Relaxed crystal structures

Na2NiVF7 (Imma), relaxed in r2SCAN+U:
{"group": "Imma", "cell": {"a": 7.228, "b": 10.267, "c": 7.428}, "sites": [["Na", "4a", 0, 0, 0], ["Na", "4c", 0.25, 0.25, 0.25], ["Ni", "4d", 0.25, 0.25, 0.75], ["V", "4b", 0, 0, 0.5], ["F", "4e", 0, 0.25, 0.8515], ["F", "8h", 0, 0.0916, 0.2696], ["F", "16j", 0.2019, 0.1163, 0.5614]]}

HfVF6 (Fm-3m), relaxed in HSE06:
{"group": "Fm-3m", "cell": {"a": 8.158}, "sites": [["Hf", "4a", 0, 0, 0], ["V", "4b", 0.5, 0.5, 0.5], ["F", "24e", 0.2453, 0, 0]]}

NaHf2VF11 (C2/m), relaxed in r2SCAN+U:
{"group": "C2/m", "cell": {"a": 9.155, "b": 6.754, "c": 7.753, "beta": 116.18}, "sites": [["Na", "2a", 0, 0, 0], ["Hf", "4i", 0.4966, 0, 0.7663], ["V", "2c", 0, 0, 0.5], ["F", "2d", 0, 0.5, 0.5], ["F", "4g", 0, 0.3302, 0], ["F", "4i", 0.2522, 0, 0.6491], ["F", "4i", 0.2661, 0, 0.1074], ["F", "8j", 0.0128, 0.2078, 0.3072]]}

Li2VF6 (P42/mnm), relaxed in HSE06:
{"group": "P4_2/mnm", "cell": {"a": 4.602, "c": 8.98}, "sites": [["Li", "4e", 0, 0, 0.332], ["V", "2a", 0, 0, 0], ["F", "4f", 0.2774, 0.2774, 0], ["F", "8j", 0.3071, 0.3071, 0.3474]]}
